Relaxed structures from a DFT study of these cases:
- a 2-atom In cluster on bare monoclinic HfO2(-111)
- a single In adatom on bare monoclinic HfO2(-111)
- a 3-atom In cluster on bare monoclinic HfO2(-111)
- a 4-atom In cluster on bare monoclinic HfO2(-111)
- a 5-atom In cluster on bare monoclinic HfO2(-111)
- a 6-atom In cluster on bare monoclinic HfO2(-111)

They can include metastable forms and reference structures, such as a clean host or a free molecule. Learned potentials proposed many of the starting structures, and made any amorphous part.

A slab (Hf36InO72, net moment 1 μB), relaxed in r2SCAN+rVV10 with the first 36 atoms held:
109
Lattice="11.8704 0 0 -4.9449 11.0328 0 0 0 27.3" pbc="T T F"
O 7.924 3.174 2
O 2.319 6.852 2
O -3.286 10.529 2
O 10.59 0.416 2.448
O 4.985 4.093 2.448
O -0.62 7.771 2.448
O 4.385 0.5 2.553
O -1.22 4.177 2.553
O 5.045 7.855 2.553
O 8.164 0.628 2.949
Hf 9.442 2.306 2.904
O 2.559 4.306 2.949
Hf 3.837 5.984 2.904
O -3.046 7.983 2.949
Hf -1.768 9.662 2.904
O 1.771 1.988 3.136
O 8.036 5.665 3.136
O 2.431 9.343 3.136
Hf 3.79 2.556 3.16
Hf -1.815 6.234 3.16
Hf 4.451 9.911 3.16
Hf 6.25 0.095 3.445
Hf 0.579 0.316 3.425
Hf 0.645 3.772 3.445
Hf 6.844 3.994 3.425
Hf 6.91 7.45 3.445
Hf 1.239 7.671 3.425
O 5.826 2.098 3.943
O 0.221 5.776 3.943
O 6.486 9.454 3.943
O -0.571 2.208 4.154
O 5.695 5.886 4.154
O 0.09 9.564 4.154
O 8.513 3.06 4.492
O 2.908 6.738 4.492
O -2.697 10.416 4.492
O 3.742 2.898 5.131
O -1.873 6.577 5.133
O 4.395 10.243 5.135
O 6.637 0.179 5.498
O 1.03 3.854 5.498
O 7.304 7.536 5.503
O 0.223 0.258 5.736
O 6.495 3.943 5.737
O 0.889 7.624 5.728
Hf 5.485 2.025 6.033
Hf -0.133 5.714 6.046
Hf 6.148 9.376 6.035
O 4.208 0.434 6.187
O -1.393 4.103 6.199
O 4.876 7.784 6.199
Hf -0.288 2.244 6.274
Hf 5.985 5.925 6.278
Hf 0.367 9.599 6.273
Hf 8.539 3.537 6.502
Hf 2.935 7.208 6.492
Hf -2.676 10.891 6.494
O 9.636 1.671 6.571
O 4.043 5.35 6.578
O -1.569 9.039 6.585
Hf 8.373 0.08 6.742
Hf 2.766 3.755 6.735
Hf -2.817 7.423 6.774
O 1.758 1.841 7.036
O 8.027 5.52 7.06
O 2.415 9.191 7.052
O 7.213 1.916 7.282
O 1.623 5.598 7.264
O -3.993 9.27 7.293
O 4.514 2.881 7.648
O -1.094 6.561 7.646
O 5.167 10.238 7.648
O -0.274 2.7 8.286
O 6.007 6.402 8.29
O 0.412 10.128 8.277
O 8.816 3.557 8.618
O 3.229 7.253 8.617
O -2.391 10.934 8.617
O 8.021 0 8.839
O 2.419 3.683 8.824
O -3.158 7.365 8.887
Hf 1.391 1.793 9.339
Hf 7.6 2.007 9.334
Hf 1.987 5.685 9.314
Hf 2.068 9.117 9.295
Hf -3.63 9.376 9.343
Hf 7.667 5.459 9.353
O 0.87 7.468 9.511
O 0.2 0.117 9.637
Hf 4.455 3.239 9.616
O 6.472 3.79 9.634
Hf 5.103 10.577 9.621
Hf -1.153 6.854 9.716
O 0.081 5.131 9.797
O 6.334 8.834 9.842
Hf -0.567 10.88 9.838
O 5.697 1.47 9.868
Hf -1.206 3.46 9.882
Hf 5.067 7.148 9.879
O 9.462 1.595 10.229
O 3.861 5.28 10.213
O 3.26 1.701 10.311
O 3.896 9.04 10.33
O -1.779 9.051 10.284
O -2.359 5.305 10.35
O 0.324 2.604 10.776
O 6.582 6.278 10.78
O 0.901 9.856 10.785
In -0.392 8.565 12.359

A slab (Hf36InO72, net moment 1 μB), relaxed in r2SCAN+rVV10 with the first 36 atoms held:
109
Lattice="11.8704 0 0 -4.9449 11.0328 0 0 0 27.3" pbc="T T F"
O 7.924 3.174 2
O 2.319 6.852 2
O -3.286 10.529 2
O 10.59 0.416 2.448
O 4.985 4.093 2.448
O -0.62 7.771 2.448
O 4.385 0.5 2.553
O -1.22 4.177 2.553
O 5.045 7.855 2.553
O 8.164 0.628 2.949
Hf 9.442 2.306 2.904
O 2.559 4.306 2.949
Hf 3.837 5.984 2.904
O -3.046 7.983 2.949
Hf -1.768 9.662 2.904
O 1.771 1.988 3.136
O 8.036 5.665 3.136
O 2.431 9.343 3.136
Hf 3.79 2.556 3.16
Hf -1.815 6.234 3.16
Hf 4.451 9.911 3.16
Hf 6.25 0.095 3.445
Hf 0.579 0.316 3.425
Hf 0.645 3.772 3.445
Hf 6.844 3.994 3.425
Hf 6.91 7.45 3.445
Hf 1.239 7.671 3.425
O 5.826 2.098 3.943
O 0.221 5.776 3.943
O 6.486 9.454 3.943
O -0.571 2.208 4.154
O 5.695 5.886 4.154
O 0.09 9.564 4.154
O 8.513 3.06 4.492
O 2.908 6.738 4.492
O -2.697 10.416 4.492
O 3.738 2.906 5.127
O -1.866 6.575 5.128
O 4.399 10.26 5.132
O 6.641 0.181 5.499
O 1.032 3.859 5.497
O 7.301 7.536 5.495
O 0.224 0.266 5.737
O 6.492 3.944 5.737
O 0.886 7.621 5.734
Hf 5.484 2.028 6.045
Hf -0.116 5.7 6.03
Hf 6.145 9.383 6.031
O 4.212 0.428 6.175
O -1.394 4.109 6.192
O 4.873 7.787 6.171
Hf -0.284 2.247 6.279
Hf 5.976 5.921 6.272
Hf 0.378 9.602 6.272
Hf 8.537 3.523 6.494
Hf 2.935 7.224 6.494
Hf -2.671 10.901 6.5
O 9.647 1.672 6.586
O 4.047 5.354 6.598
O -1.564 9.03 6.58
Hf 2.777 3.75 6.746
Hf -2.831 7.447 6.728
Hf 8.368 0.084 6.75
O 1.755 1.843 7.044
O 8.036 5.513 7.038
O 2.423 9.199 7.04
O 7.226 1.921 7.284
O 1.621 5.603 7.273
O -3.991 9.277 7.275
O 4.481 2.849 7.638
O -1.09 6.561 7.637
O 5.171 10.224 7.652
O -0.259 2.746 8.287
O 6.048 6.475 8.27
O 0.41 10.11 8.276
O 8.835 3.588 8.63
O 3.247 7.261 8.609
O -2.378 10.923 8.611
O 8.028 0.014 8.842
O 2.42 3.689 8.846
O -3.174 7.363 8.82
Hf 1.4 1.783 9.344
Hf 7.739 5.446 9.254
Hf 1.999 5.7 9.319
Hf 2.077 9.16 9.343
Hf -3.593 9.361 9.328
Hf 7.623 2.018 9.367
O 6.42 3.831 9.416
O 0.221 0.104 9.611
Hf 4.414 3.227 9.645
Hf -1.127 6.924 9.603
O 0.888 7.487 9.598
Hf 5.134 10.576 9.618
Hf 5.067 7.15 9.846
O 5.704 1.502 9.87
Hf -1.186 3.48 9.893
O 0.101 5.169 9.858
O 6.387 8.801 9.9
Hf -0.521 10.848 9.871
O 9.539 1.567 10.166
O 3.853 5.329 10.211
O -1.729 8.964 10.217
O 3.248 1.662 10.323
O -2.321 5.403 10.299
O 3.939 9.03 10.317
O 0.332 2.6 10.779
O 6.57 6.137 10.793
O 0.992 9.961 10.77
In 6.475 4.1 11.957

A slab (Hf36InO72, net moment 1 μB), relaxed in PBEsol with the first 36 atoms held:
109
Lattice="11.8704 0 0 -4.9449 11.0328 0 0 0 27.3" pbc="T T F"
O 7.924 3.174 2
O 2.319 6.852 2
O -3.286 10.529 2
O 10.59 0.416 2.448
O 4.985 4.093 2.448
O -0.62 7.771 2.448
O 4.385 0.5 2.553
O -1.22 4.177 2.553
O 5.045 7.855 2.553
O 8.164 0.628 2.949
Hf 9.442 2.306 2.904
O 2.559 4.306 2.949
Hf 3.837 5.984 2.904
O -3.046 7.983 2.949
Hf -1.768 9.662 2.904
O 1.771 1.988 3.136
O 8.036 5.665 3.136
O 2.431 9.343 3.136
Hf 3.79 2.556 3.16
Hf -1.815 6.234 3.16
Hf 4.451 9.911 3.16
Hf 6.25 0.095 3.445
Hf 0.579 0.316 3.425
Hf 0.645 3.772 3.445
Hf 6.844 3.994 3.425
Hf 6.91 7.45 3.445
Hf 1.239 7.671 3.425
O 5.826 2.098 3.943
O 0.221 5.776 3.943
O 6.486 9.454 3.943
O -0.571 2.208 4.154
O 5.695 5.886 4.154
O 0.09 9.564 4.154
O 8.513 3.06 4.492
O 2.908 6.738 4.492
O -2.697 10.416 4.492
O 3.736 2.901 5.126
O -1.867 6.572 5.128
O 4.397 10.255 5.132
O 6.637 0.181 5.498
O 1.029 3.859 5.496
O 7.298 7.537 5.494
O 0.226 0.264 5.732
O 6.494 3.942 5.731
O 0.889 7.619 5.729
Hf 5.48 2.022 6.038
Hf -0.12 5.694 6.024
Hf 6.141 9.378 6.026
O 4.208 0.425 6.173
O -1.398 4.106 6.191
O 4.869 7.784 6.172
Hf -0.284 2.248 6.276
Hf 5.977 5.922 6.269
Hf 0.379 9.602 6.269
Hf 8.53 3.519 6.494
Hf 2.93 7.22 6.495
Hf -2.676 10.898 6.5
O 9.646 1.672 6.582
O 4.047 5.353 6.596
O -1.563 9.03 6.582
Hf 2.776 3.751 6.747
Hf -2.832 7.448 6.731
Hf 8.367 0.086 6.753
O 1.748 1.841 7.046
O 8.03 5.511 7.04
O 2.417 9.196 7.044
O 7.224 1.918 7.28
O 1.621 5.6 7.27
O -3.99 9.274 7.273
O 4.48 2.849 7.631
O -1.091 6.562 7.63
O 5.17 10.226 7.644
O -0.26 2.749 8.284
O 6.047 6.477 8.267
O 0.411 10.12 8.272
O 8.831 3.586 8.629
O 3.243 7.258 8.611
O -2.384 10.922 8.612
O 8.026 0.012 8.841
O 2.417 3.686 8.842
O -3.175 7.359 8.818
Hf 1.396 1.778 9.338
Hf 7.737 5.439 9.253
Hf 1.999 5.697 9.317
Hf 2.075 9.155 9.336
Hf -3.594 9.358 9.325
Hf 7.625 2.017 9.367
O 6.413 3.826 9.406
O 0.218 0.099 9.613
Hf 4.411 3.224 9.633
Hf -1.128 6.921 9.595
O 0.885 7.482 9.591
Hf 5.131 10.573 9.61
Hf 5.069 7.148 9.84
O 5.706 1.504 9.888
Hf -1.186 3.477 9.889
O 0.102 5.169 9.867
O 6.385 8.802 9.904
Hf -0.52 10.845 9.866
O 9.537 1.562 10.163
O 3.855 5.32 10.208
O -1.729 8.958 10.207
O 3.248 1.66 10.313
O -2.318 5.397 10.29
O 3.939 9.028 10.306
O 0.328 2.593 10.775
O 6.567 6.136 10.788
O 0.986 9.951 10.765
In 6.465 4.096 11.943

A slab (Hf36InO72, net moment 1 μB), relaxed in rev-vdW-DF2 with the first 36 atoms held:
109
Lattice="11.8704 0 0 -4.9449 11.0328 0 0 0 27.3" pbc="T T F"
O 7.924 3.174 2
O 2.319 6.852 2
O -3.286 10.529 2
O 10.59 0.416 2.448
O 4.985 4.093 2.448
O -0.62 7.771 2.448
O 4.385 0.5 2.553
O -1.22 4.177 2.553
O 5.045 7.855 2.553
O 8.164 0.628 2.949
Hf 9.442 2.306 2.904
O 2.559 4.306 2.949
Hf 3.837 5.984 2.904
O -3.046 7.983 2.949
Hf -1.768 9.662 2.904
O 1.771 1.988 3.136
O 8.036 5.665 3.136
O 2.431 9.343 3.136
Hf 3.79 2.556 3.16
Hf -1.815 6.234 3.16
Hf 4.451 9.911 3.16
Hf 6.25 0.095 3.445
Hf 0.579 0.316 3.425
Hf 0.645 3.772 3.445
Hf 6.844 3.994 3.425
Hf 6.91 7.45 3.445
Hf 1.239 7.671 3.425
O 5.826 2.098 3.943
O 0.221 5.776 3.943
O 6.486 9.454 3.943
O -0.571 2.208 4.154
O 5.695 5.886 4.154
O 0.09 9.564 4.154
O 8.513 3.06 4.492
O 2.908 6.738 4.492
O -2.697 10.416 4.492
O 3.733 2.905 5.141
O -1.871 6.574 5.143
O 4.394 10.259 5.147
O 6.643 0.183 5.512
O 1.035 3.861 5.511
O 7.303 7.538 5.508
O 0.223 0.263 5.753
O 6.491 3.941 5.753
O 0.884 7.618 5.751
Hf -0.12 5.698 6.046
Hf 6.142 9.382 6.047
Hf 5.481 2.025 6.06
O 4.206 0.424 6.193
O -1.4 4.105 6.211
O 4.867 7.784 6.19
Hf -0.284 2.249 6.302
Hf 5.977 5.924 6.294
Hf 0.378 9.604 6.295
Hf 8.528 3.515 6.515
Hf 2.927 7.215 6.517
Hf -2.679 10.893 6.522
O 9.645 1.667 6.607
O 4.046 5.349 6.62
O -1.565 9.025 6.604
Hf 8.366 0.077 6.781
Hf 2.775 3.743 6.775
Hf -2.834 7.439 6.761
O 1.749 1.839 7.074
O 8.028 5.508 7.071
O 2.417 9.194 7.073
O 7.217 1.914 7.319
O 1.613 5.595 7.309
O -3.998 9.268 7.313
O 4.485 2.839 7.675
O -1.089 6.551 7.676
O 5.172 10.215 7.689
O -0.268 2.74 8.331
O 6.035 6.468 8.311
O 0.403 10.111 8.319
O 3.246 7.256 8.646
O -2.379 10.921 8.648
O 8.835 3.584 8.666
O 8.026 0.006 8.885
O 2.417 3.681 8.887
O -3.176 7.354 8.865
Hf 7.73 5.437 9.31
Hf 1.394 1.778 9.395
Hf 7.621 2.013 9.417
Hf 1.994 5.693 9.369
Hf 2.073 9.154 9.394
Hf -3.598 9.355 9.378
O 6.411 3.823 9.475
O 0.88 7.482 9.648
O 0.215 0.099 9.668
Hf 4.409 3.221 9.694
Hf -1.135 6.915 9.656
Hf 5.127 10.568 9.67
O 5.705 1.497 9.95
O 0.097 5.161 9.921
Hf 5.062 7.141 9.905
Hf -0.529 10.838 9.931
Hf -1.195 3.47 9.953
O 6.383 8.796 9.963
O 9.528 1.559 10.241
O 3.844 5.319 10.284
O -1.739 8.958 10.286
O 3.242 1.654 10.392
O -2.329 5.39 10.372
O 3.931 9.02 10.386
O 0.33 2.589 10.846
O 0.991 9.951 10.836
O 6.57 6.135 10.855
In 6.486 4.079 12.082

A slab (Hf36In2O72), relaxed in r2SCAN+rVV10 with the first 36 atoms held:
110
Lattice="11.8704 0 0 -4.9449 11.0328 0 0 0 27.3" pbc="T T F"
O 7.924 3.174 2
O 2.319 6.852 2
O -3.286 10.529 2
O 10.59 0.416 2.448
O 4.985 4.093 2.448
O -0.62 7.771 2.448
O 4.385 0.5 2.553
O -1.22 4.177 2.553
O 5.045 7.855 2.553
O 8.164 0.628 2.949
Hf 9.442 2.306 2.904
O 2.559 4.306 2.949
Hf 3.837 5.984 2.904
O -3.046 7.983 2.949
Hf -1.768 9.662 2.904
O 1.771 1.988 3.136
O 8.036 5.665 3.136
O 2.431 9.343 3.136
Hf 3.79 2.556 3.16
Hf -1.815 6.234 3.16
Hf 4.451 9.911 3.16
Hf 6.25 0.095 3.445
Hf 0.579 0.316 3.425
Hf 0.645 3.772 3.445
Hf 6.844 3.994 3.425
Hf 6.91 7.45 3.445
Hf 1.239 7.671 3.425
O 5.826 2.098 3.943
O 0.221 5.776 3.943
O 6.486 9.454 3.943
O -0.571 2.208 4.154
O 5.695 5.886 4.154
O 0.09 9.564 4.154
O 8.513 3.06 4.492
O 2.908 6.738 4.492
O -2.697 10.416 4.492
O 3.737 2.905 5.13
O -1.864 6.574 5.131
O 4.394 10.26 5.136
O 6.639 0.171 5.501
O 1.034 3.861 5.5
O 7.3 7.534 5.496
O 0.224 0.266 5.733
O 6.492 3.946 5.734
O 0.892 7.624 5.73
Hf -0.118 5.699 6.032
Hf 6.14 9.385 6.031
Hf 5.488 2.028 6.052
O 4.214 0.424 6.188
O -1.397 4.109 6.196
O 4.873 7.785 6.176
Hf -0.285 2.253 6.279
Hf 5.978 5.923 6.276
Hf 0.373 9.602 6.271
Hf 8.529 3.514 6.5
Hf 2.936 7.22 6.492
Hf -2.674 10.895 6.491
O 9.649 1.675 6.585
O 4.045 5.359 6.601
O -1.57 9.03 6.57
Hf -2.833 7.441 6.732
Hf 8.365 0.094 6.758
Hf 2.78 3.749 6.751
O 1.756 1.84 7.045
O 8.035 5.51 7.045
O 2.419 9.201 7.063
O 7.221 1.92 7.275
O 1.62 5.612 7.276
O -3.997 9.273 7.277
O 4.482 2.849 7.643
O -1.08 6.575 7.638
O 5.166 10.225 7.648
O -0.243 2.768 8.28
O 6.046 6.469 8.278
O 0.398 10.077 8.29
O 8.838 3.588 8.647
O 3.237 7.275 8.616
O -2.379 10.905 8.596
O 2.423 3.698 8.85
O -3.167 7.362 8.827
O 8.026 0.015 8.861
Hf 1.393 1.789 9.329
Hf 7.729 5.441 9.271
Hf 2.002 5.708 9.325
Hf 2.096 9.152 9.327
Hf -3.603 9.353 9.329
Hf 7.674 2.021 9.418
O 6.414 3.82 9.406
O 0.232 0.1 9.609
Hf -1.124 6.924 9.607
O 0.893 7.505 9.648
Hf 5.145 10.575 9.615
Hf 4.415 3.232 9.657
O 0.105 5.181 9.844
Hf -0.579 10.836 9.838
O 5.696 1.482 9.871
Hf -1.174 3.489 9.893
Hf 5.074 7.14 9.863
O 6.386 8.8 9.904
O 9.626 1.557 10.101
O 3.856 5.335 10.212
O -1.728 8.977 10.226
O 3.242 1.641 10.286
O -2.312 5.405 10.303
O 3.932 9.033 10.332
O 0.352 2.617 10.774
O 6.572 6.138 10.793
O 1.011 10.02 10.798
In 6.502 3.987 11.955
In 6.451 0.861 12.287

A slab (Hf36In2O72), relaxed in r2SCAN+rVV10 with the first 36 atoms held:
110
Lattice="11.8704 0 0 -4.9449 11.0328 0 0 0 27.3" pbc="T T F"
O 7.924 3.174 2
O 2.319 6.852 2
O -3.286 10.529 2
O 10.59 0.416 2.448
O 4.985 4.093 2.448
O -0.62 7.771 2.448
O 4.385 0.5 2.553
O -1.22 4.177 2.553
O 5.045 7.855 2.553
O 8.164 0.628 2.949
Hf 9.442 2.306 2.904
O 2.559 4.306 2.949
Hf 3.837 5.984 2.904
O -3.046 7.983 2.949
Hf -1.768 9.662 2.904
O 1.771 1.988 3.136
O 8.036 5.665 3.136
O 2.431 9.343 3.136
Hf 3.79 2.556 3.16
Hf -1.815 6.234 3.16
Hf 4.451 9.911 3.16
Hf 6.25 0.095 3.445
Hf 0.579 0.316 3.425
Hf 0.645 3.772 3.445
Hf 6.844 3.994 3.425
Hf 6.91 7.45 3.445
Hf 1.239 7.671 3.425
O 5.826 2.098 3.943
O 0.221 5.776 3.943
O 6.486 9.454 3.943
O -0.571 2.208 4.154
O 5.695 5.886 4.154
O 0.09 9.564 4.154
O 8.513 3.06 4.492
O 2.908 6.738 4.492
O -2.697 10.416 4.492
O 3.737 2.889 5.132
O -1.87 6.58 5.133
O 4.399 10.258 5.122
O 6.631 0.182 5.499
O 1.035 3.856 5.498
O 7.299 7.529 5.498
O 0.225 0.264 5.736
O 6.497 3.946 5.732
O 0.889 7.622 5.735
Hf 5.484 2.025 6.032
Hf -0.124 5.707 6.029
Hf 6.157 9.378 6.037
O 4.216 0.429 6.229
O -1.391 4.109 6.176
O 4.877 7.781 6.183
Hf -0.282 2.241 6.276
Hf 5.981 5.921 6.274
Hf 0.368 9.602 6.292
Hf 8.544 3.55 6.495
Hf 2.938 7.211 6.483
Hf -2.681 10.871 6.515
O 9.649 1.677 6.594
O 4.034 5.351 6.575
O -1.565 9.025 6.573
Hf 8.376 0.086 6.723
Hf 2.766 3.756 6.739
Hf -2.846 7.447 6.758
O 2.426 9.194 7.038
O 1.771 1.825 7.053
O 8.028 5.525 7.055
O 7.223 1.929 7.27
O 1.615 5.605 7.276
O -3.987 9.277 7.272
O 4.528 2.902 7.64
O -1.09 6.557 7.642
O 5.129 10.205 7.618
O -0.235 2.783 8.266
O 6.002 6.4 8.284
O 0.409 10.04 8.313
O 8.834 3.575 8.614
O 3.218 7.261 8.611
O -2.345 10.895 8.67
O 8.029 0.01 8.821
O 2.432 3.693 8.821
O -3.17 7.381 8.856
Hf 1.408 1.781 9.322
Hf 7.621 2.019 9.318
Hf 7.68 5.476 9.348
Hf 2.009 5.684 9.328
Hf 2.108 9.111 9.271
O 0.159 0.148 9.39
Hf -3.608 9.375 9.428
Hf 4.472 3.263 9.603
O 6.497 3.802 9.641
Hf -1.126 6.866 9.613
Hf 5.115 10.592 9.579
O 0.902 7.468 9.665
O 5.711 1.486 9.843
O 6.335 8.852 9.808
Hf -1.182 3.467 9.868
O 0.112 5.138 9.851
Hf 5.083 7.169 9.873
Hf -0.532 10.914 9.896
O 9.475 1.608 10.21
O 3.876 5.292 10.215
O -1.617 8.862 10.243
O 3.282 1.74 10.292
O -2.332 5.345 10.326
O 3.919 9.04 10.316
O 0.319 2.558 10.766
O 6.6 6.304 10.775
O 1.066 9.962 10.8
In -2.544 10.136 12.267
In 0.228 8.859 12.509

A slab (Hf36In2O72), relaxed in r2SCAN+rVV10 with the first 36 atoms held:
110
Lattice="11.8704 0 0 -4.9449 11.0328 0 0 0 27.3" pbc="T T F"
O 7.924 3.174 2
O 2.319 6.852 2
O -3.286 10.529 2
O 10.59 0.416 2.448
O 4.985 4.093 2.448
O -0.62 7.771 2.448
O 4.385 0.5 2.553
O -1.22 4.177 2.553
O 5.045 7.855 2.553
O 8.164 0.628 2.949
Hf 9.442 2.306 2.904
O 2.559 4.306 2.949
Hf 3.837 5.984 2.904
O -3.046 7.983 2.949
Hf -1.768 9.662 2.904
O 1.771 1.988 3.136
O 8.036 5.665 3.136
O 2.431 9.343 3.136
Hf 3.79 2.556 3.16
Hf -1.815 6.234 3.16
Hf 4.451 9.911 3.16
Hf 6.25 0.095 3.445
Hf 0.579 0.316 3.425
Hf 0.645 3.772 3.445
Hf 6.844 3.994 3.425
Hf 6.91 7.45 3.445
Hf 1.239 7.671 3.425
O 5.826 2.098 3.943
O 0.221 5.776 3.943
O 6.486 9.454 3.943
O -0.571 2.208 4.154
O 5.695 5.886 4.154
O 0.09 9.564 4.154
O 8.513 3.06 4.492
O 2.908 6.738 4.492
O -2.697 10.416 4.492
O 3.739 2.906 5.13
O -1.866 6.588 5.123
O 4.399 10.257 5.129
O 6.64 0.18 5.496
O 1.037 3.851 5.494
O 7.298 7.542 5.497
O 0.228 0.266 5.734
O 6.49 3.945 5.734
O 0.885 7.626 5.735
Hf 5.488 2.03 6.027
Hf -0.113 5.702 6.04
Hf 6.144 9.378 6.03
O 4.212 0.434 6.177
O -1.391 4.104 6.161
O 4.868 7.788 6.185
Hf -0.283 2.245 6.273
Hf 5.979 5.927 6.277
Hf 0.374 9.602 6.28
Hf 8.545 3.548 6.494
Hf 2.924 7.204 6.499
Hf -2.668 10.901 6.497
O 9.652 1.671 6.59
O 4.044 5.352 6.591
O -1.558 9.032 6.605
Hf 8.375 0.085 6.735
Hf 2.761 3.768 6.745
Hf -2.829 7.429 6.736
O 1.767 1.839 7.049
O 8.024 5.52 7.037
O 2.427 9.19 7.048
O 7.226 1.924 7.272
O 1.617 5.602 7.266
O -3.987 9.288 7.276
O 4.517 2.876 7.638
O -1.123 6.513 7.632
O 5.167 10.227 7.642
O -0.231 2.791 8.272
O 6.026 6.455 8.277
O 0.445 10.161 8.277
O 8.855 3.571 8.601
O 3.236 7.266 8.64
O -2.35 10.927 8.635
O 8.037 0.013 8.831
O 2.429 3.699 8.837
O -3.183 7.376 8.829
Hf 1.421 1.814 9.342
Hf 7.641 2.019 9.318
Hf 7.678 5.473 9.333
Hf 2.096 9.13 9.293
Hf -3.618 9.378 9.317
Hf 2.076 5.686 9.385
O 0.826 7.501 9.434
O 0.22 0.141 9.563
Hf 4.496 3.246 9.596
O 6.514 3.792 9.594
Hf -1.178 6.905 9.62
Hf 5.127 10.602 9.606
Hf -0.527 10.921 9.848
O 5.744 1.471 9.89
Hf -1.173 3.5 9.869
O 0.117 5.197 9.923
Hf 5.09 7.163 9.886
O 6.367 8.861 9.868
O 4.013 5.235 10.113
O 9.496 1.618 10.215
O -1.752 8.941 10.231
O 3.288 1.719 10.295
O -2.35 5.346 10.311
O 3.932 9.077 10.313
O 0.338 2.61 10.771
O 6.619 6.293 10.771
O 0.932 9.831 10.796
In 1.09 6.904 11.948
In -0.805 9.219 12.458

A slab (Hf36In2O72), relaxed in PBEsol with the first 36 atoms held:
110
Lattice="11.8704 0 0 -4.9449 11.0328 0 0 0 27.3" pbc="T T F"
O 7.924 3.174 2
O 2.319 6.852 2
O -3.286 10.529 2
O 10.59 0.416 2.448
O 4.985 4.093 2.448
O -0.62 7.771 2.448
O 4.385 0.5 2.553
O -1.22 4.177 2.553
O 5.045 7.855 2.553
O 8.164 0.628 2.949
Hf 9.442 2.306 2.904
O 2.559 4.306 2.949
Hf 3.837 5.984 2.904
O -3.046 7.983 2.949
Hf -1.768 9.662 2.904
O 1.771 1.988 3.136
O 8.036 5.665 3.136
O 2.431 9.343 3.136
Hf 3.79 2.556 3.16
Hf -1.815 6.234 3.16
Hf 4.451 9.911 3.16
Hf 6.25 0.095 3.445
Hf 0.579 0.316 3.425
Hf 0.645 3.772 3.445
Hf 6.844 3.994 3.425
Hf 6.91 7.45 3.445
Hf 1.239 7.671 3.425
O 5.826 2.098 3.943
O 0.221 5.776 3.943
O 6.486 9.454 3.943
O -0.571 2.208 4.154
O 5.695 5.886 4.154
O 0.09 9.564 4.154
O 8.513 3.06 4.492
O 2.908 6.738 4.492
O -2.697 10.416 4.492
O 3.737 2.901 5.13
O -1.868 6.582 5.124
O 4.398 10.253 5.129
O 6.637 0.181 5.495
O 1.034 3.851 5.493
O 7.295 7.542 5.496
O 0.231 0.264 5.73
O 6.493 3.943 5.729
O 0.887 7.624 5.73
Hf 5.484 2.025 6.021
Hf -0.117 5.697 6.034
Hf 6.14 9.372 6.024
O 4.208 0.431 6.178
O -1.394 4.101 6.163
O 4.864 7.784 6.184
Hf -0.281 2.245 6.269
Hf 5.981 5.928 6.274
Hf 0.375 9.602 6.278
Hf 8.54 3.544 6.494
Hf 2.919 7.2 6.498
Hf -2.673 10.896 6.497
O 9.652 1.671 6.591
O 4.044 5.351 6.588
O -1.558 9.031 6.604
Hf 8.375 0.086 6.737
Hf 2.76 3.77 6.747
Hf -2.829 7.43 6.739
O 1.761 1.837 7.05
O 8.017 5.518 7.039
O 2.421 9.188 7.048
O 7.227 1.92 7.269
O 1.616 5.599 7.261
O -3.988 9.284 7.273
O 4.516 2.878 7.631
O -1.124 6.515 7.627
O 5.167 10.23 7.635
O -0.231 2.794 8.269
O 6.022 6.453 8.275
O 0.444 10.159 8.277
O 8.85 3.571 8.601
O 3.233 7.263 8.637
O -2.354 10.926 8.636
O 8.035 0.009 8.829
O 2.427 3.695 8.835
O -3.187 7.372 8.827
Hf 1.419 1.807 9.335
Hf 7.641 2.017 9.314
Hf 7.675 5.467 9.328
Hf 2.096 9.122 9.288
Hf -3.62 9.376 9.312
Hf 2.077 5.685 9.38
O 0.821 7.494 9.419
O 0.216 0.136 9.561
Hf 4.492 3.242 9.589
O 6.51 3.787 9.594
Hf -1.182 6.902 9.616
Hf 5.124 10.598 9.598
Hf -0.527 10.917 9.846
O 5.742 1.472 9.895
Hf -1.171 3.497 9.864
O 0.119 5.198 9.938
Hf 5.09 7.159 9.882
O 6.365 8.86 9.878
O 4.006 5.231 10.119
O 9.494 1.615 10.206
O -1.761 8.935 10.228
O 3.288 1.716 10.289
O -2.349 5.342 10.302
O 3.935 9.073 10.304
O 0.329 2.595 10.765
O 6.613 6.283 10.767
O 0.933 9.827 10.79
In 1.092 6.913 11.933
In -0.8 9.218 12.451
